Relaxed structures from a DFT study of an O vacancy in a stack of monoclinic HfO2(010) between TiN(001) electrodes

They can include metastable forms and reference structures, such as a clean host or a free molecule. Learned potentials proposed many of the starting structures, and made any amorphous part.

A periodic cell (Hf56N60O111Ti60), relaxed in r2SCAN:
287
Lattice="10.59 0 0 3.6134 10.0883 0 0.1023 0.1834 29.9502" pbc="T T T"
Ti 3.29 1.367 0.028
Ti 8.024 4.882 0.028
N 5.955 5.286 0.019
Ti 3.888 5.788 -0.001
N 12.416 6.139 0.024
Ti 6.276 7.391 0.025
Ti 8.647 9.081 0.013
N 6.574 9.46 0.018
N 9.411 0.228 0.065
Ti 7.371 0.643 0.052
N 5.305 1.071 0.066
Ti 9.697 2.344 0.073
Ti 5.702 3.159 0.058
Ti 1.475 4.097 0.066
N 10.707 8.649 0.066
Ti 4.474 9.822 0.069
Ti 12.692 8.233 0.164
N 7.374 0.663 2.139
N 3.263 1.49 2.087
Ti 1.207 1.91 2.093
N 9.743 2.353 2.119
Ti 7.692 2.776 2.125
N 5.636 3.181 2.109
Ti 3.579 3.612 2.068
N 1.52 4.016 2.112
Ti 10.063 4.463 2.113
N 8.003 4.87 2.104
Ti 5.95 5.289 2.111
N 3.893 5.7 2.097
Ti 12.417 6.105 2.14
N 10.368 6.548 2.127
Ti 8.313 6.965 2.113
N 6.267 7.373 2.103
Ti 4.221 7.784 2.091
N 12.734 8.225 2.131
N 8.62 9.06 2.131
Ti 6.581 9.468 2.127
N 4.509 9.896 2.116
Ti 9.425 0.262 2.155
Ti 5.313 1.067 2.154
Ti 10.654 8.641 2.168
N 9.43 0.241 4.236
N 5.319 1.082 4.241
Ti 3.262 1.504 4.212
N 1.211 1.917 4.2
Ti 9.744 2.346 4.221
N 7.687 2.767 4.235
Ti 5.63 3.194 4.2
N 3.579 3.596 4.213
Ti 1.523 4.025 4.214
N 10.056 4.446 4.246
Ti 8.003 4.868 4.246
N 5.947 5.277 4.23
Ti 3.896 5.691 4.24
N 12.426 6.121 4.247
N 8.315 6.962 4.249
Ti 6.259 7.369 4.242
N 4.204 7.796 4.211
Ti 12.733 8.224 4.249
N 6.568 9.48 4.236
Ti 4.509 9.896 4.215
Ti 7.38 0.666 4.262
Ti 10.364 6.545 4.278
N 10.678 8.65 4.269
Ti 8.629 9.05 4.26
Ti 9.446 0.248 6.328
Ti 5.321 1.103 6.326
N 3.265 1.496 6.322
Ti 1.224 1.931 6.29
N 9.744 2.342 6.327
Ti 7.669 2.775 6.34
Ti 3.579 3.583 6.336
N 1.527 4.019 6.338
N 3.889 5.691 6.341
N 6.257 7.367 6.337
Ti 4.208 7.788 6.323
N 12.741 8.229 6.339
N 4.515 9.901 6.316
N 7.382 0.67 6.367
N 5.624 3.182 6.383
Ti 10.057 4.44 6.395
N 7.994 4.858 6.359
Ti 5.938 5.259 6.352
Ti 12.424 6.117 6.369
N 10.373 6.543 6.36
Ti 8.321 6.952 6.399
Ti 10.669 8.65 6.397
N 8.626 9.074 6.354
Ti 6.573 9.476 6.357
Ti 7.391 0.787 8.422
Ti 3.249 1.513 8.393
N 1.222 1.921 8.365
Ti 9.795 2.277 8.381
Ti 1.551 3.973 8.393
Ti 7.925 4.758 8.413
Ti 3.898 5.68 8.405
Ti 10.42 6.527 8.386
Ti 6.185 7.345 8.383
N 4.206 7.795 8.404
Ti 12.822 8.278 8.379
Ti 8.611 9.169 8.374
Ti 4.509 9.919 8.372
N 9.461 0.245 8.481
N 5.325 1.089 8.458
N 7.669 2.769 8.457
N 3.544 3.575 8.465
N 8.344 6.955 8.546
N 6.569 9.452 8.537
Ti 5.568 3.141 8.617
N 10.05 4.43 8.583
N 5.931 5.259 8.564
N 12.435 6.153 8.557
N 10.667 8.677 8.557
O 3.203 1.324 10.445
O 7.714 0.637 10.546
O 9.926 2.251 10.476
O 3.839 5.613 10.499
O 6.379 7.307 10.511
O 4.51 9.883 10.458
O 5.23 3.346 10.63
O 12.1 4.231 10.606
O 7.978 4.915 10.595
O 12.649 8.342 10.569
O 10.442 6.567 10.686
Hf 8.338 6.896 10.688
Hf 10.648 8.948 10.708
O 8.58 8.979 10.717
Hf 10.006 4.152 10.766
Hf 6.418 9.488 10.759
Hf 12.625 6.297 10.873
Hf 9.701 0.335 11.156
Hf 5.713 5.238 11.257
Hf 3.215 3.043 11.376
O 5.196 6.667 12.591
O 1.66 2.632 12.69
O 9.704 4.2 12.802
O 10.991 9.011 12.794
O 6.285 9.331 12.826
O 9.32 1.393 12.919
O 4.193 1.711 12.889
O 4.098 4.25 12.858
O 6.737 4.335 12.91
O 12.563 6.145 12.862
O 8.524 6.818 12.855
O 3.337 9.119 12.858
Hf 10.724 2.716 13.846
Hf 4.804 8.071 13.78
Hf 5.431 3.042 13.887
Hf 9.901 7.83 13.989
Hf 8.243 5.034 14.116
Hf 3.736 0.299 14.255
Hf 2.911 5.181 14.315
Hf 12.689 9.965 14.285
O 9.992 6.12 14.922
O 10.734 1.039 14.996
O 5.5 1.245 14.963
O 4.491 6.247 15.026
O 8.594 8.863 15.138
O 1.527 3.801 15.23
O 9.428 3.719 15.371
O 6.796 3.755 15.366
O 11.242 8.747 15.384
O 5.982 8.877 15.354
O 3.318 8.717 15.462
O 7.31 6.263 15.575
O 8.152 1.151 15.695
O 2.789 1.255 15.676
O 12.569 6.207 15.82
Hf 6.453 0.155 16.39
Hf 10.886 5.114 16.432
Hf 5.603 5.196 16.37
Hf 4.719 10.163 16.474
Hf 8.168 2.878 16.845
Hf 7.315 7.921 16.803
Hf 2.87 2.923 16.854
Hf 12.615 7.905 16.916
O 6.462 1.819 17.546
O 1.145 1.858 17.511
O 5.63 6.913 17.506
O 10.861 6.855 17.544
O 4.31 4.27 17.794
O 8.747 9.295 17.776
O 9.596 4.259 17.894
O 3.461 9.322 17.943
O 1.664 4.28 17.959
O 6.952 4.286 17.966
O 6.122 9.337 17.963
O 11.389 9.321 17.997
O 3.801 1.843 18.305
O 9.078 1.821 18.34
O 8.231 6.868 18.309
O 2.956 6.872 18.379
Hf 5.539 2.908 18.997
Hf 10.81 2.886 19.015
Hf 4.696 7.927 19.029
Hf 9.952 7.932 18.995
Hf 8.232 5.124 19.44
Hf 7.393 10.2 19.421
Hf 2.95 5.14 19.457
Hf 12.67 10.189 19.457
O 5.526 1.164 20.101
O 10.802 1.155 20.093
O 4.701 6.17 20.079
O 9.963 6.202 20.112
O 6.823 3.738 20.477
O 1.524 3.757 20.46
O 5.955 8.814 20.462
O 8.601 8.816 20.529
O 11.242 8.794 20.501
O 9.457 3.738 20.557
O 4.178 3.753 20.551
O 3.313 8.799 20.565
O 2.878 1.152 20.9
O 7.303 6.2 20.89
O 12.649 6.197 20.944
O 8.162 1.149 20.97
Hf 1.117 0.149 21.589
Hf 5.615 5.136 21.6
Hf 10.891 5.143 21.574
Hf 10.035 10.214 21.61
Hf 2.897 2.849 22.042
Hf 7.311 7.917 21.991
Hf 12.624 7.942 22.029
Hf 8.224 2.856 22.11
O 1.159 1.867 22.681
O 10.929 6.834 22.743
O 5.573 6.886 22.693
O 6.461 1.798 22.822
O 9.607 4.346 23.027
O 1.747 4.26 23.094
O 4.317 4.28 23.097
O 6.941 4.251 23.103
O 6.123 9.34 23.07
O 8.728 9.342 23.082
O 11.405 9.308 23.122
O 3.445 9.4 23.054
O 8.247 6.862 23.43
O 9.271 1.831 23.542
O 3.738 1.831 23.599
O 2.949 6.964 23.587
Hf 10.881 3.048 24.211
Hf 9.939 7.905 24.167
Hf 4.706 8.106 24.164
Hf 5.463 2.901 24.271
Hf 2.999 5.211 24.544
Hf 8.169 5.153 24.598
Hf 7.341 10.073 24.63
Hf 12.616 10.107 24.656
O 5.198 1.248 25.525
O 11.858 4.797 25.46
O 4.729 6.553 25.524
O 0.901 1.835 25.635
O 9.37 3.778 25.625
O 6.794 3.915 25.604
O 9.618 6.35 25.578
O 8.556 8.718 25.592
O 11.147 8.88 25.57
O 5.862 9.064 25.612
O 4.132 3.955 25.714
O 3.297 8.862 25.69
O 7.971 1.349 25.765
Hf 10 10.149 26.627
Hf 6.03 5.429 26.917
Hf 10.521 4.857 27.047
Hf 7.909 2.858 27.221
Hf 8.491 7.267 27.236
Hf 4.555 8.119 27.228
Hf 1.158 1.819 27.626
O 8.126 5.06 27.731
O 3.183 1.808 27.794
Hf 3.715 3.735 27.774
O 4.117 5.916 27.846
O 6.43 7.358 27.751
O 9.874 2.795 27.882
O 5.832 3.507 27.887
O 1.639 4.029 27.879
O 10.381 6.647 27.928
O 4.497 9.981 27.935
O 8.902 9.153 27.984
O 7.332 1.073 28.058
N 4.277 7.984 29.754
N 1.284 2.056 29.889
N 7.804 2.967 29.897
N 3.685 3.781 29.888
N 10.162 4.645 29.943
Ti 10.495 6.745 29.944
N 8.415 7.148 29.874

A periodic cell (Hf56N60O111Ti60), relaxed in HSE06:
287
Lattice="10.59 0 0 3.6134 10.0883 0 0.1023 0.1834 29.9502" pbc="T T T"
N 10.061 4.47 0.012
Ti 3.907 5.819 0.027
Ti 10.388 6.562 0.012
Ti 8.658 9.077 0.043
N 6.578 9.469 0.046
N 9.414 0.227 0.096
Ti 7.371 0.646 0.071
N 5.302 1.071 0.092
Ti 3.301 1.349 0.057
Ti 9.679 2.346 0.113
Ti 5.722 3.17 0.097
Ti 12.061 4.122 0.106
Ti 8.035 4.889 0.065
N 5.956 5.292 0.059
N 12.415 6.144 0.05
Ti 6.275 7.39 0.067
N 10.711 8.647 0.099
Ti 4.473 9.8 0.099
Ti 12.693 8.233 0.208
N 7.378 0.664 2.147
N 3.268 1.491 2.092
Ti 1.218 1.917 2.114
N 9.748 2.356 2.133
Ti 7.694 2.781 2.134
N 5.638 3.184 2.119
Ti 3.578 3.623 2.082
N 1.524 4.015 2.127
Ti 10.074 4.469 2.119
N 8.006 4.872 2.122
Ti 5.956 5.291 2.137
N 3.898 5.701 2.11
N 10.372 6.55 2.139
Ti 8.315 6.97 2.136
N 6.274 7.372 2.126
Ti 4.233 7.783 2.088
N 8.62 9.062 2.144
N 4.511 9.901 2.129
Ti 9.422 0.27 2.177
Ti 5.312 1.063 2.179
Ti 12.417 6.095 2.159
N 12.735 8.229 2.153
Ti 10.643 8.637 2.187
Ti 6.596 9.464 2.153
N 9.434 0.241 4.232
N 5.325 1.081 4.239
Ti 3.258 1.511 4.217
N 1.215 1.917 4.199
Ti 9.749 2.344 4.21
N 7.694 2.765 4.237
Ti 5.644 3.208 4.184
N 3.585 3.595 4.209
Ti 1.52 4.033 4.195
N 10.062 4.445 4.248
N 5.951 5.277 4.228
N 12.432 6.122 4.247
N 4.207 7.796 4.218
N 6.571 9.483 4.235
Ti 4.494 9.886 4.221
Ti 7.406 0.674 4.281
Ti 8.012 4.861 4.259
Ti 3.902 5.695 4.257
Ti 10.37 6.538 4.304
N 8.319 6.961 4.252
Ti 6.252 7.357 4.252
Ti 12.742 8.227 4.254
N 10.682 8.653 4.267
Ti 8.64 9.038 4.258
Ti 9.451 0.247 6.307
Ti 5.321 1.104 6.294
N 3.269 1.494 6.311
Ti 1.241 1.943 6.26
N 9.751 2.34 6.313
Ti 7.669 2.776 6.33
Ti 3.584 3.584 6.313
N 1.535 4.013 6.322
N 8 4.856 6.345
Ti 5.947 5.257 6.334
N 3.893 5.691 6.329
N 10.377 6.543 6.341
N 6.263 7.362 6.325
Ti 4.218 7.777 6.318
N 12.746 8.228 6.326
N 8.632 9.074 6.338
Ti 6.597 9.469 6.342
N 4.525 9.9 6.305
N 7.388 0.664 6.355
N 5.629 3.182 6.37
Ti 10.07 4.446 6.397
Ti 12.418 6.107 6.354
Ti 8.331 6.951 6.386
Ti 10.654 8.641 6.387
N 1.232 1.926 8.337
Ti 10.432 6.517 8.347
Ti 6.173 7.347 8.349
Ti 12.854 8.295 8.344
Ti 8.612 9.184 8.344
Ti 4.514 9.925 8.338
Ti 7.401 0.801 8.382
N 5.333 1.08 8.429
Ti 3.258 1.525 8.364
Ti 9.817 2.255 8.352
N 7.676 2.765 8.439
N 3.544 3.574 8.438
Ti 1.561 3.949 8.367
Ti 7.912 4.73 8.378
Ti 3.913 5.659 8.369
N 4.211 7.793 8.39
N 9.466 0.241 8.457
N 5.937 5.258 8.534
N 12.439 6.15 8.531
N 8.357 6.951 8.52
N 10.67 8.669 8.527
N 6.578 9.447 8.515
Ti 5.558 3.142 8.6
N 10.056 4.423 8.563
O 3.206 1.323 10.416
O 9.931 2.242 10.443
O 4.517 9.883 10.425
O 7.728 0.626 10.514
O 3.85 5.624 10.464
O 6.387 7.303 10.482
O 12.651 8.338 10.539
O 5.222 3.353 10.598
O 12.11 4.22 10.575
O 7.986 4.911 10.567
Hf 8.345 6.887 10.641
Hf 10.011 4.142 10.735
O 10.447 6.563 10.652
Hf 10.654 8.942 10.67
O 8.584 8.969 10.678
Hf 6.424 9.484 10.73
Hf 12.632 6.289 10.835
Hf 9.71 0.328 11.13
Hf 5.707 5.241 11.245
Hf 3.219 3.027 11.376
O 5.21 6.675 12.576
O 1.664 2.65 12.689
O 9.701 4.191 12.782
O 4.108 4.251 12.841
O 12.577 6.122 12.825
O 8.541 6.815 12.836
O 10.974 8.995 12.761
O 6.292 9.34 12.81
O 9.345 1.387 12.9
O 4.199 1.717 12.882
O 6.737 4.329 12.899
O 3.339 9.114 12.852
Hf 10.723 2.725 13.838
Hf 4.815 8.073 13.767
Hf 5.431 3.049 13.886
Hf 9.901 7.834 13.976
Hf 8.247 5.044 14.095
Hf 3.733 0.305 14.249
Hf 2.91 5.184 14.298
Hf 12.705 9.977 14.28
O 9.984 6.127 14.917
O 10.727 1.052 14.999
O 5.49 1.252 14.961
O 4.488 6.253 15.012
O 8.596 8.874 15.126
O 1.525 3.812 15.228
O 5.985 8.889 15.345
O 9.426 3.729 15.359
O 6.793 3.769 15.361
O 11.247 8.762 15.367
O 3.324 8.733 15.46
O 7.303 6.27 15.567
O 8.142 1.161 15.68
O 2.782 1.262 15.67
O 12.562 6.216 15.8
Hf 6.457 0.162 16.384
Hf 10.887 5.123 16.425
Hf 5.603 5.207 16.365
Hf 4.724 10.172 16.474
Hf 8.167 2.884 16.837
Hf 7.316 7.923 16.798
Hf 2.87 2.925 16.853
Hf 12.618 7.906 16.907
O 6.472 1.821 17.547
O 1.157 1.859 17.52
O 5.638 6.916 17.506
O 10.872 6.859 17.543
O 4.313 4.269 17.796
O 8.752 9.293 17.773
O 9.599 4.258 17.888
O 3.465 9.32 17.943
O 1.666 4.28 17.958
O 6.955 4.284 17.965
O 6.125 9.334 17.961
O 11.395 9.318 17.991
O 3.811 1.846 18.302
O 9.088 1.825 18.331
O 8.241 6.871 18.303
O 2.967 6.873 18.37
Hf 5.54 2.909 18.997
Hf 10.808 2.89 19.016
Hf 4.695 7.929 19.031
Hf 9.953 7.933 18.994
Hf 3.782 0.119 19.423
Hf 8.234 5.13 19.439
Hf 2.951 5.147 19.458
Hf 12.672 10.197 19.454
O 5.519 1.17 20.109
O 10.793 1.164 20.102
O 4.692 6.178 20.091
O 9.957 6.207 20.117
O 6.822 3.749 20.481
O 1.522 3.768 20.466
O 5.954 8.825 20.465
O 8.6 8.826 20.53
O 11.241 8.808 20.5
O 9.455 3.75 20.558
O 4.176 3.763 20.556
O 3.312 8.809 20.563
O 2.87 1.16 20.899
O 7.296 6.205 20.888
O 12.639 6.203 20.939
O 8.159 1.156 20.971
Hf 6.426 0.134 21.615
Hf 1.119 0.155 21.592
Hf 5.619 5.139 21.607
Hf 10.891 5.149 21.581
Hf 7.311 7.915 21.995
Hf 12.623 7.943 22.031
Hf 2.896 2.851 22.051
Hf 8.227 2.857 22.121
O 1.169 1.866 22.698
O 5.586 6.885 22.705
O 6.473 1.8 22.835
O 10.938 6.837 22.752
O 9.614 4.335 23.034
O 6.945 4.249 23.117
O 1.751 4.257 23.112
O 4.322 4.275 23.109
O 6.125 9.337 23.076
O 8.73 9.338 23.088
O 11.404 9.305 23.126
O 3.445 9.394 23.054
O 8.26 6.862 23.434
O 3.752 1.831 23.604
O 9.278 1.832 23.563
O 2.961 6.961 23.584
Hf 10.886 3.049 24.232
Hf 9.939 7.906 24.177
Hf 4.705 8.109 24.168
Hf 5.466 2.903 24.288
Hf 3.007 5.215 24.558
Hf 8.173 5.16 24.616
Hf 7.351 10.073 24.63
Hf 12.609 10.109 24.665
O 5.199 1.245 25.536
O 11.875 4.818 25.485
O 4.714 6.573 25.549
O 9.382 3.791 25.644
O 6.807 3.907 25.624
O 9.618 6.357 25.596
O 8.565 8.728 25.607
O 11.145 8.889 25.577
O 5.869 9.064 25.617
O 0.932 1.883 25.677
O 4.15 3.975 25.738
O 3.307 8.883 25.691
O 7.98 1.341 25.801
Hf 10 10.15 26.648
Hf 6.032 5.428 26.926
Hf 10.531 4.86 27.065
Hf 4.58 8.139 27.227
Hf 7.913 2.864 27.252
Hf 8.49 7.266 27.252
Hf 1.162 1.833 27.676
Hf 3.717 3.751 27.816
O 8.122 5.062 27.756
O 6.434 7.357 27.772
O 3.187 1.824 27.852
O 9.876 2.805 27.912
O 5.834 3.524 27.917
O 1.641 4.036 27.912
O 4.134 5.922 27.879
O 10.374 6.645 27.957
O 8.914 9.144 28.01
O 4.507 9.985 27.964
O 7.323 1.08 28.087
N 4.277 7.99 29.784
N 1.286 2.058 29.922
N 7.807 2.969 29.917
N 3.687 3.789 29.919
N 8.422 7.147 29.91
